Relaxed surfaces of CrFe2O4 (P4122)

Miller indices refer to the conventional cell with roughly a = 6.0 Å, c = 8.3 Å. A slab's termination, or an adsorbate's site, needn't be the most stable one. Unless it was free, the lattice is the bulk crystal's, which may come from another functional.

A (110) slab (8 Cr, 16 Fe and 32 O atoms, net moment 18 μB), relaxed in r2SCAN+U:
56
Lattice="0 8.329 0 -8.5052 0 0 0 0 22.7501" pbc="T T F"
O -5.676 6.478 6.696
Fe -7.798 6.579 6.767
O -7.706 4.06 6.903
Fe -3.295 6.247 6.971
O -3.386 8.232 7.017
Fe -5.325 0.012 7.128
O -7.427 0.158 7.145
O -5.591 1.943 7.129
Cr -7.53 2.13 7.123
O -1.019 2.16 7.062
Cr -1.151 4.112 7.132
O -3.093 4.297 7.133
O -1.111 6.098 7.133
Fe -6.11 4.977 7.845
Fe -2.193 0.995 7.957
O -7.392 1.992 9.032
O -1.201 4.268 9.037
Cr -7.484 0.018 9.139
O -5.5 0.015 9.089
Fe -5.336 2.034 9.111
Fe -3.224 4.178 9.091
O -3.086 6.161 9.096
Cr -1.123 6.242 9.143
O -7.603 6.356 9.102
O -3.277 2.056 9.178
O -1.045 8.274 9.164
O -5.236 4.029 9.259
Fe -0.069 3.125 10.162
Fe -4.258 7.197 10.217
Fe -7.457 6.26 11.139
O -0.945 6.341 11.135
O -7.57 8.28 11.125
Cr -3.244 2.036 11.206
O -5.237 2.107 11.152
O -3.405 3.972 11.171
Cr -5.365 4.087 11.239
Fe -1.078 8.311 11.217
O -1.23 1.999 11.306
O -7.358 4.197 11.278
O -3.134 0.065 11.372
O -5.466 6.107 11.354
Fe -6.429 1.046 12.52
O -3.065 2.045 13.234
Fe -1.083 2.12 13.24
Fe -7.462 4.097 13.217
Fe -3.242 4.212 13.248
O -5.422 4.28 13.237
O -7.412 6.074 13.243
Fe -1.091 6.201 13.267
Cr -5.399 6.272 13.255
Cr -3.292 8.275 13.263
O -1.306 8.275 13.275
O -7.698 2.198 13.436
O -5.192 8.166 13.421
O -1.048 4.168 13.521
O -3.386 6.271 13.497

A (110) slab with OH added as an adsorbate (8 Cr, 16 Fe, 1 H and 33 O atoms, net moment 19 μB), relaxed in r2SCAN+U with the first 15 atoms held:
58
Lattice="0 8.329 0 -8.5052 0 0 0 0 22.7501" pbc="T T F"
O -5.676 6.478 6.696
Fe -7.798 6.579 6.767
O -7.706 4.06 6.903
Fe -3.295 6.247 6.971
O -3.386 8.232 7.017
Fe -5.325 0.012 7.128
O -7.427 0.158 7.145
O -5.591 1.943 7.129
Cr -7.53 2.13 7.123
O -1.019 2.16 7.062
Cr -1.151 4.112 7.132
O -3.093 4.297 7.133
O -1.111 6.098 7.133
Fe -6.11 4.977 7.845
Fe -2.193 0.995 7.957
O -7.392 1.994 9.032
O -1.197 4.265 9.039
Cr -7.473 0.022 9.134
O -5.497 0.013 9.093
Fe -5.331 2.031 9.122
Fe -3.229 4.174 9.096
O -3.087 6.152 9.1
Cr -1.123 6.23 9.127
O -7.614 6.357 9.105
O -1.042 8.263 9.138
O -3.268 2.056 9.18
O -5.236 4.024 9.254
Fe -0.047 3.141 10.179
Fe -4.164 7.28 10.241
Fe -1.111 0.029 11.136
Fe -7.399 6.303 11.135
O -7.576 8.302 11.109
O -5.225 2.123 11.162
Cr -3.222 2.053 11.221
O -3.392 3.991 11.166
Cr -5.352 4.105 11.24
O -0.952 6.349 11.176
O -1.201 2.012 11.333
O -7.35 4.232 11.28
O -5.43 6.118 11.316
O -3.1 0.104 11.39
Fe -6.426 1.068 12.539
Fe -1.265 6.212 13.093
O -2.998 2.119 13.23
Fe -7.488 4.165 13.218
O -5.42 4.318 13.231
O -7.381 6.147 13.196
Cr -5.364 6.314 13.213
O -1.222 8.245 13.229
Fe -1.049 1.901 13.294
Fe -3.229 4.16 13.281
O -7.714 2.253 13.438
O -3.239 6.236 13.381
O -5.178 8.183 13.401
Cr -3.25 0.039 13.478
O -0.992 4.392 13.513
O -3.02 0.134 15.319
H -3.816 0.426 15.776

A (110) slab with OH added as an adsorbate (8 Cr, 16 Fe, 1 H and 33 O atoms, net moment 19 μB), relaxed in r2SCAN+U with the first 15 atoms held:
58
Lattice="0 8.329 0 -8.5052 0 0 0 0 22.7501" pbc="T T F"
O -5.676 6.478 6.696
Fe -7.798 6.579 6.767
O -7.706 4.06 6.903
Fe -3.295 6.247 6.971
O -3.386 8.232 7.017
Fe -5.325 0.012 7.128
O -7.427 0.158 7.145
O -5.591 1.943 7.129
Cr -7.53 2.13 7.123
O -1.019 2.16 7.062
Cr -1.151 4.112 7.132
O -3.093 4.297 7.133
O -1.111 6.098 7.133
Fe -6.11 4.977 7.845
Fe -2.193 0.995 7.957
O -7.385 1.995 9.031
O -1.198 4.274 9.036
Cr -7.479 0.023 9.128
O -5.497 0.023 9.093
Fe -5.32 2.038 9.084
Fe -3.222 4.182 9.096
O -3.093 6.156 9.094
Cr -1.121 6.247 9.142
O -7.604 6.37 9.099
O -3.282 2.054 9.177
O -1.034 8.283 9.163
O -5.242 4.015 9.251
Fe -0.076 3.122 10.158
Fe -4.17 7.257 10.244
O -3.416 3.982 11.15
Fe -7.451 6.258 11.141
O -0.934 6.363 11.13
Cr -3.221 2.05 11.225
O -5.279 2.096 11.181
Cr -5.368 4.12 11.228
O -7.53 8.316 11.155
Fe -1.154 8.316 11.218
O -1.221 2.011 11.309
O -7.359 4.216 11.252
O -5.463 6.112 11.308
O -3.126 0.104 11.385
Fe -6.409 1.028 12.351
O -3.029 2.135 13.201
Fe -7.466 4.113 13.196
O -5.426 4.307 13.212
O -7.401 6.095 13.203
Cr -5.366 6.291 13.212
O -1.255 8.317 13.249
Fe -1.05 2.06 13.267
O -7.593 2.154 13.289
Fe -3.229 4.225 13.263
Fe -1.1 6.227 13.291
O -5.266 8.233 13.297
O -3.384 6.257 13.433
Cr -3.266 0.033 13.472
O -0.952 4.148 13.531
O -3.153 0.163 15.322
H -3.9 0.643 15.693

A (110) slab with OH added as an adsorbate (8 Cr, 16 Fe, 1 H and 33 O atoms, net moment 19 μB), relaxed in r2SCAN+U with the first 15 atoms held:
58
Lattice="0 8.329 0 -8.5052 0 0 0 0 22.7501" pbc="T T F"
O -5.676 6.478 6.696
Fe -7.798 6.579 6.767
O -7.706 4.06 6.903
Fe -3.295 6.247 6.971
O -3.386 8.232 7.017
Fe -5.325 0.012 7.128
O -7.427 0.158 7.145
O -5.591 1.943 7.129
Cr -7.53 2.13 7.123
O -1.019 2.16 7.062
Cr -1.151 4.112 7.132
O -3.093 4.297 7.133
O -1.111 6.098 7.133
Fe -6.11 4.977 7.845
Fe -2.193 0.995 7.957
O -7.386 1.994 9.03
O -1.196 4.271 9.035
Cr -7.481 0.024 9.129
O -5.499 0.032 9.098
Fe -5.322 2.042 9.081
Fe -3.218 4.179 9.097
O -3.09 6.144 9.11
Cr -1.121 6.244 9.143
O -7.603 6.369 9.094
O -3.283 2.051 9.175
O -5.241 4.012 9.247
O -1.033 8.281 9.16
Fe -0.075 3.121 10.155
Fe -4.188 7.264 10.235
O -3.415 3.979 11.147
Fe -7.45 6.25 11.136
O -0.93 6.36 11.128
O -5.277 2.09 11.18
Cr -3.216 2.05 11.222
Cr -5.368 4.11 11.223
O -7.528 8.311 11.153
Fe -1.153 8.314 11.215
O -1.216 2.011 11.307
O -7.358 4.209 11.25
O -5.459 6.095 11.284
O -3.124 0.108 11.366
Fe -6.409 1.023 12.349
O -3.024 2.132 13.198
Fe -7.462 4.108 13.195
O -5.424 4.302 13.205
O -7.392 6.092 13.193
Cr -5.358 6.284 13.191
O -1.256 8.313 13.243
O -7.593 2.148 13.289
Fe -1.047 2.062 13.262
Fe -3.229 4.216 13.263
Fe -1.096 6.221 13.289
O -5.261 8.226 13.291
O -3.383 6.247 13.419
Cr -3.262 0.021 13.46
O -0.946 4.146 13.527
O -3.129 0.143 15.307
H -3.952 0.413 15.724

A (110) slab with O added as an adsorbate (8 Cr, 16 Fe and 33 O atoms, net moment 18 μB), relaxed in r2SCAN+U with the first 15 atoms held:
57
Lattice="0 8.329 0 -8.5052 0 0 0 0 22.7501" pbc="T T F"
O -5.676 6.478 6.696
Fe -7.798 6.579 6.767
O -7.706 4.06 6.903
Fe -3.295 6.247 6.971
O -3.386 8.232 7.017
Fe -5.325 0.012 7.128
O -7.427 0.158 7.145
O -5.591 1.943 7.129
Cr -7.53 2.13 7.123
O -1.019 2.16 7.062
Cr -1.151 4.112 7.132
O -3.093 4.297 7.133
O -1.111 6.098 7.133
Fe -6.11 4.977 7.845
Fe -2.193 0.995 7.957
O -7.393 1.992 9.034
O -1.196 4.266 9.04
Cr -7.49 0.017 9.136
O -5.504 0.015 9.088
Fe -5.329 2.031 9.104
Fe -3.217 4.183 9.09
O -3.089 6.165 9.109
Cr -1.126 6.241 9.147
O -7.605 6.35 9.1
O -3.269 2.06 9.178
O -5.232 4.028 9.249
O -1.043 8.27 9.164
Fe -0.068 3.126 10.173
Fe -4.277 7.207 10.233
O -5.225 2.121 11.131
Fe -7.446 6.249 11.122
O -7.584 8.264 11.118
Cr -3.232 2.029 11.208
O -3.393 3.975 11.163
Cr -5.344 4.092 11.213
O -0.934 6.317 11.151
Fe -1.089 8.295 11.229
O -1.214 2 11.329
O -7.339 4.177 11.305
O -5.494 6.088 11.34
O -3.105 0.066 11.35
Fe -6.471 1.083 12.458
O -3.068 1.945 13.243
Fe -7.312 4.077 13.24
O -5.303 4.26 13.233
O -5.204 8.184 13.181
Fe -1.082 2.124 13.261
Fe -3.225 4.069 13.273
O -7.386 6.011 13.32
Fe -1.001 6.174 13.291
Cr -5.367 6.294 13.286
O -1.284 8.235 13.281
Cr -3.295 8.285 13.272
O -3.338 6.266 13.357
O -7.693 2.233 13.465
O -1.208 4.142 13.537
O -3.852 6.595 14.703

A (110) slab with O2H added as an adsorbate (8 Cr, 16 Fe, 1 H and 34 O atoms, net moment 19 μB), relaxed in r2SCAN+U with the first 15 atoms held:
59
Lattice="0 8.329 0 -8.5052 0 0 0 0 22.7501" pbc="T T F"
O -5.676 6.478 6.696
Fe -7.798 6.579 6.767
O -7.706 4.06 6.903
Fe -3.295 6.247 6.971
O -3.386 8.232 7.017
Fe -5.325 0.012 7.128
O -7.427 0.158 7.145
O -5.591 1.943 7.129
Cr -7.53 2.13 7.123
O -1.019 2.16 7.062
Cr -1.151 4.112 7.132
O -3.093 4.297 7.133
O -1.111 6.098 7.133
Fe -6.11 4.977 7.845
Fe -2.193 0.995 7.957
O -7.388 1.997 9.033
O -1.193 4.269 9.04
Cr -7.478 0.023 9.13
O -5.498 0.023 9.091
Fe -5.325 2.04 9.085
Fe -3.218 4.179 9.095
O -3.091 6.153 9.094
Cr -1.119 6.243 9.143
O -7.601 6.37 9.097
O -3.283 2.053 9.173
O -1.034 8.283 9.163
O -5.24 4.016 9.252
Fe -0.112 3.078 10.182
Fe -4.186 7.248 10.232
Fe -7.46 6.249 11.138
O -0.934 6.361 11.123
Fe -1.146 0.004 11.216
Cr -3.232 2.042 11.223
O -5.294 2.094 11.181
O -3.423 3.98 11.155
Cr -5.38 4.119 11.227
O -7.37 4.209 11.248
O -7.524 8.314 11.16
O -5.465 6.113 11.314
O -3.147 0.087 11.39
O -1.234 2 11.364
Fe -6.411 1.026 12.367
O -3.074 2.115 13.167
Fe -7.478 4.095 13.189
Fe -3.231 4.235 13.236
O -5.431 4.308 13.211
O -7.406 6.079 13.204
Cr -5.374 6.295 13.218
O -1.261 8.257 13.206
O -7.607 2.144 13.306
Fe -1.098 6.204 13.286
O -5.253 8.239 13.325
Cr -3.238 0.051 13.444
Fe -1.074 2.028 13.405
O -3.4 6.276 13.5
O -0.977 4.138 13.572
O -2.878 0.366 15.311
O -1.77 1.339 15.386
H -2.204 2.038 15.894

A (110) slab with O2H added as an adsorbate (8 Cr, 16 Fe, 1 H and 34 O atoms, net moment 19 μB), relaxed in r2SCAN+U with the first 15 atoms held:
59
Lattice="0 8.329 0 -8.5052 0 0 0 0 22.7501" pbc="T T F"
O -5.676 6.478 6.696
Fe -7.798 6.579 6.767
O -7.706 4.06 6.903
Fe -3.295 6.247 6.971
O -3.386 8.232 7.017
Fe -5.325 0.012 7.128
O -7.427 0.158 7.145
O -5.591 1.943 7.129
Cr -7.53 2.13 7.123
O -1.019 2.16 7.062
Cr -1.151 4.112 7.132
O -3.093 4.297 7.133
O -1.111 6.098 7.133
Fe -6.11 4.977 7.845
Fe -2.193 0.995 7.957
O -7.386 1.994 9.029
O -1.197 4.271 9.035
Cr -7.484 0.024 9.129
O -5.501 0.034 9.099
Fe -5.322 2.044 9.08
Fe -3.219 4.18 9.098
O -3.092 6.145 9.11
Cr -1.123 6.244 9.143
O -7.604 6.369 9.096
O -3.283 2.054 9.173
O -5.241 4.014 9.248
O -1.035 8.28 9.16
Fe -0.071 3.125 10.154
Fe -4.196 7.265 10.233
Fe -7.451 6.25 11.138
O -0.932 6.358 11.128
O -5.276 2.09 11.178
Cr -3.212 2.052 11.218
O -3.414 3.981 11.152
Cr -5.367 4.11 11.225
O -7.533 8.31 11.153
Fe -1.161 8.31 11.219
O -1.213 2.007 11.3
O -7.357 4.208 11.253
O -5.459 6.093 11.288
O -3.128 0.11 11.358
Fe -6.413 1.025 12.342
O -3.016 2.125 13.193
Fe -7.461 4.108 13.2
O -5.425 4.3 13.208
O -7.395 6.09 13.193
Cr -5.362 6.282 13.195
O -7.593 2.147 13.291
Fe -1.045 2.067 13.253
Fe -3.25 4.198 13.287
Fe -1.112 6.21 13.279
O -5.281 8.22 13.288
O -1.271 8.309 13.252
O -3.384 6.248 13.442
Cr -3.282 0.033 13.463
O -0.947 4.143 13.523
O -3.253 0.097 15.329
H -4.935 0.79 15.837
O -4.069 1.211 15.752

A (110) slab with O2H added as an adsorbate (8 Cr, 16 Fe, 1 H and 34 O atoms, net moment 19 μB), relaxed in r2SCAN+U with the first 15 atoms held:
59
Lattice="0 8.329 0 -8.5052 0 0 0 0 22.7501" pbc="T T F"
O -5.676 6.478 6.696
Fe -7.798 6.579 6.767
O -7.706 4.06 6.903
Fe -3.295 6.247 6.971
O -3.386 8.232 7.017
Fe -5.325 0.012 7.128
O -7.427 0.158 7.145
O -5.591 1.943 7.129
Cr -7.53 2.13 7.123
O -1.019 2.16 7.062
Cr -1.151 4.112 7.132
O -3.093 4.297 7.133
O -1.111 6.098 7.133
Fe -6.11 4.977 7.845
Fe -2.193 0.995 7.957
O -7.395 1.997 9.033
O -1.193 4.267 9.041
Cr -7.48 0.023 9.137
O -5.501 0.013 9.091
Fe -5.334 2.031 9.117
Fe -3.223 4.172 9.091
O -3.089 6.153 9.098
Cr -1.126 6.235 9.131
O -7.613 6.359 9.106
O -3.271 2.058 9.172
O -1.045 8.269 9.161
O -5.234 4.025 9.252
Fe -0.078 3.106 10.187
Fe -4.175 7.278 10.233
Fe -7.411 6.292 11.121
O -7.566 8.294 11.118
Fe -1.091 0.065 11.193
Cr -3.237 2.046 11.213
O -5.239 2.124 11.154
O -3.401 3.992 11.166
Cr -5.359 4.106 11.226
O -0.95 6.329 11.168
O -7.35 4.223 11.266
O -5.441 6.125 11.328
O -3.116 0.09 11.396
O -1.212 2.026 11.379
Fe -6.411 1.053 12.549
Fe -1.239 6.164 13.066
O -3.067 2.109 13.178
Fe -7.453 4.132 13.202
O -5.423 4.327 13.231
O -7.431 6.116 13.208
Cr -5.362 6.323 13.22
O -1.226 8.189 13.191
Fe -3.267 4.166 13.263
Cr -3.204 0.06 13.449
Fe -1.083 2.062 13.401
O -3.24 6.246 13.433
O -5.158 8.181 13.443
O -7.695 2.235 13.455
O -1.028 4.283 13.504
O -2.838 0.406 15.314
O -1.716 1.361 15.361
H -1.026 0.806 15.753

A (110) slab with O2H added as an adsorbate (8 Cr, 16 Fe, 1 H and 34 O atoms, net moment 19 μB), relaxed in r2SCAN+U with the first 15 atoms held:
59
Lattice="0 8.329 0 -8.5052 0 0 0 0 22.7501" pbc="T T F"
O -5.676 6.478 6.696
Fe -7.798 6.579 6.767
O -7.706 4.06 6.903
Fe -3.295 6.247 6.971
O -3.386 8.232 7.017
Fe -5.325 0.012 7.128
O -7.427 0.158 7.145
O -5.591 1.943 7.129
Cr -7.53 2.13 7.123
O -1.019 2.16 7.062
Cr -1.151 4.112 7.132
O -3.093 4.297 7.133
O -1.111 6.098 7.133
Fe -6.11 4.977 7.845
Fe -2.193 0.995 7.957
O -7.39 1.985 9.031
O -1.205 4.27 9.04
Cr -7.496 0.011 9.139
Fe -5.342 2.051 9.111
O -3.286 2.06 9.143
Fe -3.216 4.151 9.099
O -3.154 6.189 9.15
Cr -1.115 6.243 9.142
O -7.615 6.357 9.077
O -5.444 8.304 9.118
O -1.03 8.271 9.14
O -5.233 4.022 9.229
Fe -0.102 3.079 10.189
Fe -4.263 7.248 10.23
O -5.261 2.105 11.123
O -3.411 3.965 11.132
O -0.945 6.337 11.094
O -7.563 8.278 11.103
Fe -1.093 0.005 11.22
Cr -3.253 2.026 11.192
Cr -5.374 4.075 11.213
O -7.357 4.21 11.24
Fe -7.477 6.259 11.16
O -3.177 0.02 11.284
O -1.251 1.986 11.34
O -5.418 6.134 11.26
Fe -6.431 1.035 12.542
O -3.111 2.071 13.13
Fe -7.499 4.092 13.188
O -5.435 4.291 13.178
O -7.394 6.086 13.178
Fe -1.15 6.175 13.244
Cr -5.356 6.29 13.211
O -1.28 8.226 13.175
Fe -3.267 4.184 13.253
Cr -3.251 0.016 13.445
Fe -1.12 2.066 13.383
O -7.711 2.197 13.406
O -5.191 8.163 13.401
O -1.033 4.167 13.51
O -3.383 6.232 13.476
O -2.907 0.395 15.286
O -1.817 1.383 15.349
H -1.137 0.859 15.795

A (110) slab with O2H added as an adsorbate (8 Cr, 16 Fe, 1 H and 34 O atoms, net moment 19 μB), relaxed in r2SCAN+U with the first 15 atoms held:
59
Lattice="0 8.329 0 -8.5052 0 0 0 0 22.7501" pbc="T T F"
O -5.676 6.478 6.696
Fe -7.798 6.579 6.767
O -7.706 4.06 6.903
Fe -3.295 6.247 6.971
O -3.386 8.232 7.017
Fe -5.325 0.012 7.128
O -7.427 0.158 7.145
O -5.591 1.943 7.129
Cr -7.53 2.13 7.123
O -1.019 2.16 7.062
Cr -1.151 4.112 7.132
O -3.093 4.297 7.133
O -1.111 6.098 7.133
Fe -6.11 4.977 7.845
Fe -2.193 0.995 7.957
O -7.386 1.996 9.037
O -1.198 4.263 9.045
Cr -7.482 0.026 9.127
O -5.502 0.036 9.096
Fe -5.327 2.048 9.077
Fe -3.212 4.176 9.091
O -3.087 6.142 9.108
Cr -1.119 6.236 9.141
O -7.597 6.372 9.088
O -3.289 2.049 9.165
O -5.235 4.017 9.246
O -1.033 8.278 9.153
Fe -0.079 3.098 10.196
Fe -4.203 7.263 10.203
Fe -7.446 6.262 11.124
O -0.922 6.359 11.11
Fe -1.154 0.003 11.202
Cr -3.233 2.042 11.207
O -5.294 2.097 11.176
O -3.416 3.98 11.151
Cr -5.364 4.12 11.217
O -7.346 4.218 11.22
O -7.521 8.317 11.154
O -1.246 1.998 11.32
O -5.449 6.104 11.29
O -3.15 0.093 11.367
Fe -6.409 1.029 12.359
O -3.07 2.117 13.15
Fe -7.469 4.101 13.166
O -5.426 4.311 13.202
O -7.394 6.083 13.181
Fe -1.119 6.187 13.242
Cr -5.362 6.298 13.194
O -1.263 8.248 13.186
O -7.609 2.146 13.297
Fe -3.251 4.216 13.254
O -5.252 8.241 13.314
Cr -3.234 0.055 13.428
Fe -1.083 2.063 13.363
O -0.965 4.145 13.52
O -3.391 6.274 13.492
O -2.887 0.42 15.29
O -1.778 1.39 15.353
H -1.103 0.843 15.778

A (110) slab with OH added as an adsorbate (8 Cr, 16 Fe, 1 H and 33 O atoms, net moment 19 μB), relaxed in r2SCAN+U with the first 15 atoms held:
58
Lattice="0 8.329 0 -8.5052 0 0 0 0 22.7501" pbc="T T F"
O -5.676 6.478 6.696
Fe -7.798 6.579 6.767
O -7.706 4.06 6.903
Fe -3.295 6.247 6.971
O -3.386 8.232 7.017
Fe -5.325 0.012 7.128
O -7.427 0.158 7.145
O -5.591 1.943 7.129
Cr -7.53 2.13 7.123
O -1.019 2.16 7.062
Cr -1.151 4.112 7.132
O -3.093 4.297 7.133
O -1.111 6.098 7.133
Fe -6.11 4.977 7.845
Fe -2.193 0.995 7.957
O -7.39 1.998 9.039
O -1.197 4.264 9.048
Cr -7.486 0.028 9.123
O -5.501 0.025 9.087
Fe -5.328 2.046 9.079
Fe -3.205 4.174 9.091
O -3.084 6.157 9.087
Cr -1.12 6.243 9.139
O -7.596 6.374 9.086
O -3.289 2.051 9.171
O -5.227 4.023 9.249
O -1.037 8.279 9.163
Fe -0.107 3.071 10.234
Fe -4.245 7.197 10.198
Fe -7.474 6.249 11.116
O -0.935 6.374 11.108
Fe -1.111 0.031 11.24
Cr -3.234 2.028 11.216
O -5.3 2.094 11.168
O -3.42 3.966 11.169
Cr -5.372 4.115 11.221
O -7.352 4.224 11.197
O -7.531 8.314 11.155
O -1.271 1.969 11.329
O -5.471 6.113 11.321
O -3.169 0.058 11.371
Fe -6.424 1.042 12.346
Fe -7.53 4.082 13.141
O -3.108 2.032 13.177
Fe -3.244 4.191 13.246
O -5.448 4.293 13.204
O -7.42 6.07 13.184
Cr -5.427 6.264 13.224
O -1.345 8.197 13.235
O -7.614 2.151 13.251
Fe -1.115 6.183 13.251
O -5.284 8.22 13.313
Cr -3.311 8.295 13.268
O -1.008 4.188 13.453
O -3.449 6.287 13.498
Fe -1.106 2.044 13.568
O -1.288 1.834 15.394
H -0.566 1.405 15.862

A (110) slab with OH added as an adsorbate (8 Cr, 16 Fe, 1 H and 33 O atoms, net moment 21 μB), relaxed in r2SCAN+U with the first 15 atoms held:
58
Lattice="0 8.329 0 -8.5052 0 0 0 0 22.7501" pbc="T T F"
O -5.676 6.478 6.696
Fe -7.798 6.579 6.767
O -7.706 4.06 6.903
Fe -3.295 6.247 6.971
O -3.386 8.232 7.017
Fe -5.325 0.012 7.128
O -7.427 0.158 7.145
O -5.591 1.943 7.129
Cr -7.53 2.13 7.123
O -1.019 2.16 7.062
Cr -1.151 4.112 7.132
O -3.093 4.297 7.133
O -1.111 6.098 7.133
Fe -6.11 4.977 7.845
Fe -2.193 0.995 7.957
O -7.389 1.997 9.045
O -1.203 4.264 9.05
Cr -7.484 0.024 9.124
O -5.5 0.029 9.086
Fe -5.321 2.045 9.081
Fe -3.216 4.183 9.097
O -3.08 6.161 9.087
Cr -1.115 6.247 9.134
O -7.593 6.373 9.079
O -3.278 2.054 9.179
O -1.035 8.289 9.165
O -5.23 4.019 9.25
Fe -0.106 3.084 10.197
Fe -4.255 7.186 10.197
Fe -7.465 6.232 11.125
O -0.928 6.357 11.082
Cr -3.237 2.027 11.223
O -5.29 2.084 11.171
O -3.419 3.961 11.171
Cr -5.374 4.106 11.236
O -7.355 4.21 11.205
O -7.536 8.308 11.152
Fe -1.114 8.314 11.246
O -5.466 6.104 11.316
O -3.164 0.061 11.356
O -1.242 1.98 11.396
Fe -6.431 1.032 12.344
O -3.083 2.018 13.188
O -7.619 2.161 13.249
Fe -7.58 4.085 13.157
O -5.449 4.289 13.206
O -7.402 6.085 13.17
Cr -5.429 6.255 13.226
O -1.363 8.135 13.207
Fe -3.21 4.198 13.257
Fe -1.095 6.203 13.268
O -5.287 8.221 13.306
Cr -3.311 8.27 13.256
Fe -1.093 2.048 13.366
O -1.012 4.28 13.416
O -3.468 6.284 13.502
O -1.162 1.922 15.154
H -0.349 1.509 15.469

A (110) slab with OH added as an adsorbate (8 Cr, 16 Fe, 1 H and 33 O atoms, net moment 19 μB), relaxed in r2SCAN+U with the first 15 atoms held:
58
Lattice="0 8.329 0 -8.5052 0 0 0 0 22.7501" pbc="T T F"
O -5.676 6.478 6.696
Fe -7.798 6.579 6.767
O -7.706 4.06 6.903
Fe -3.295 6.247 6.971
O -3.386 8.232 7.017
Fe -5.325 0.012 7.128
O -7.427 0.158 7.145
O -5.591 1.943 7.129
Cr -7.53 2.13 7.123
O -1.019 2.16 7.062
Cr -1.151 4.112 7.132
O -3.093 4.297 7.133
O -1.111 6.098 7.133
Fe -6.11 4.977 7.845
Fe -2.193 0.995 7.957
O -7.395 1.995 9.033
O -1.199 4.263 9.045
Cr -7.483 0.017 9.141
O -5.5 0.01 9.088
Fe -5.343 2.029 9.114
Fe -3.221 4.168 9.062
O -3.092 6.149 9.099
Cr -1.124 6.239 9.149
O -7.605 6.359 9.097
O -3.273 2.066 9.174
O -1.046 8.275 9.16
O -5.227 4.027 9.257
Fe -0.153 3.014 10.192
Fe -4.275 7.171 10.219
O -5.254 2.106 11.14
Fe -7.483 6.257 11.128
O -0.951 6.362 11.134
O -7.569 8.282 11.132
Fe -1.079 0.038 11.212
Cr -3.248 2.005 11.208
O -3.4 3.992 11.2
Cr -5.407 4.071 11.231
O -7.392 4.183 11.249
O -5.499 6.088 11.349
O -3.171 0.051 11.375
O -1.268 1.966 11.374
Fe -6.458 1.087 12.547
Fe -7.795 4.086 13.132
Fe -3.234 4.175 13.119
O -3.143 2.055 13.182
O -5.225 4.252 13.203
O -7.413 5.98 13.26
Cr -5.41 6.221 13.251
Fe -1.151 6.253 13.274
O -1.353 8.22 13.263
Cr -3.361 8.276 13.26
O -7.754 2.238 13.425
O -1.252 4.257 13.435
O -3.406 6.235 13.432
O -5.247 8.137 13.41
Fe -1.163 1.867 13.661
O -1.507 1.818 15.478
H -0.748 1.68 16.051

A (110) slab with OH added as an adsorbate (8 Cr, 16 Fe, 1 H and 33 O atoms, net moment 19 μB), relaxed in r2SCAN+U with the first 15 atoms held:
58
Lattice="0 8.329 0 -8.5052 0 0 0 0 22.7501" pbc="T T F"
O -5.676 6.478 6.696
Fe -7.798 6.579 6.767
O -7.706 4.06 6.903
Fe -3.295 6.247 6.971
O -3.386 8.232 7.017
Fe -5.325 0.012 7.128
O -7.427 0.158 7.145
O -5.591 1.943 7.129
Cr -7.53 2.13 7.123
O -1.019 2.16 7.062
Cr -1.151 4.112 7.132
O -3.093 4.297 7.133
O -1.111 6.098 7.133
Fe -6.11 4.977 7.845
Fe -2.193 0.995 7.957
O -7.393 2 9.036
O -1.189 4.257 9.046
Cr -7.5 0.031 9.122
O -5.517 0.038 9.093
Fe -5.334 2.058 9.077
Fe -3.195 4.169 9.088
O -3.066 6.143 9.116
Cr -1.111 6.236 9.142
O -7.59 6.375 9.082
O -3.292 2.051 9.163
O -5.217 4.026 9.243
O -1.038 8.273 9.157
Fe -4.282 7.221 10.13
Fe -0.103 3.069 10.245
Fe -7.466 6.247 11.123
O -0.925 6.363 11.106
O -7.53 8.309 11.148
Fe -1.113 0.02 11.242
Cr -3.229 2.008 11.209
O -5.295 2.09 11.156
O -3.41 3.958 11.181
Cr -5.375 4.111 11.212
O -7.347 4.222 11.193
O -3.158 0.04 11.34
O -1.267 1.958 11.313
O -5.462 6.104 11.298
Fe -6.42 1.039 12.336
Fe -7.521 4.076 13.143
O -3.095 1.99 13.154
O -7.612 2.152 13.231
Fe -3.197 4.229 13.172
O -5.428 4.292 13.186
O -7.412 6.061 13.176
Fe -1.136 6.169 13.243
Cr -5.412 6.262 13.205
O -1.339 8.188 13.235
Cr -3.311 8.288 13.242
O -5.284 8.219 13.293
O -1.013 4.174 13.448
O -3.447 6.306 13.507
Fe -1.109 2.032 13.568
O -1.238 1.87 15.399
H -0.638 1.263 15.841

A (110) slab with OH added as an adsorbate (8 Cr, 16 Fe, 1 H and 33 O atoms, net moment 19 μB), relaxed in r2SCAN+U with the first 15 atoms held:
58
Lattice="0 8.329 0 -8.5052 0 0 0 0 22.7501" pbc="T T F"
O -5.676 6.478 6.696
Fe -7.798 6.579 6.767
O -7.706 4.06 6.903
Fe -3.295 6.247 6.971
O -3.386 8.232 7.017
Fe -5.325 0.012 7.128
O -7.427 0.158 7.145
O -5.591 1.943 7.129
Cr -7.53 2.13 7.123
O -1.019 2.16 7.062
Cr -1.151 4.112 7.132
O -3.093 4.297 7.133
O -1.111 6.098 7.133
Fe -6.11 4.977 7.845
Fe -2.193 0.995 7.957
O -7.392 2.001 9.035
O -1.191 4.266 9.043
Cr -7.486 0.026 9.127
O -5.5 0.026 9.089
Fe -5.331 2.044 9.085
Fe -3.208 4.171 9.094
O -3.082 6.155 9.091
Cr -1.117 6.248 9.142
O -7.597 6.373 9.089
O -3.285 2.053 9.173
O -1.037 8.282 9.167
O -5.229 4.023 9.25
Fe -0.142 3.046 10.202
Fe -4.252 7.182 10.203
Fe -7.482 6.237 11.127
O -0.94 6.374 11.112
Cr -3.233 2.025 11.223
O -5.3 2.085 11.171
O -3.428 3.963 11.173
Cr -5.388 4.102 11.226
O -7.374 4.207 11.218
O -7.528 8.312 11.156
Fe -1.102 0.033 11.253
O -5.481 6.104 11.322
O -3.164 0.055 11.366
O -1.259 1.97 11.362
Fe -6.428 1.041 12.358
O -3.113 2.023 13.183
Fe -7.537 4.079 13.155
Fe -3.244 4.186 13.246
O -5.453 4.285 13.208
O -7.423 6.069 13.193
Cr -5.429 6.257 13.226
O -1.344 8.194 13.247
O -7.618 2.143 13.267
Fe -1.12 6.179 13.259
O -5.286 8.213 13.309
Cr -3.316 8.286 13.263
O -1.018 4.186 13.462
O -3.452 6.279 13.495
Fe -1.11 2.035 13.587
O -1.301 1.865 15.415
H -0.556 1.509 15.908
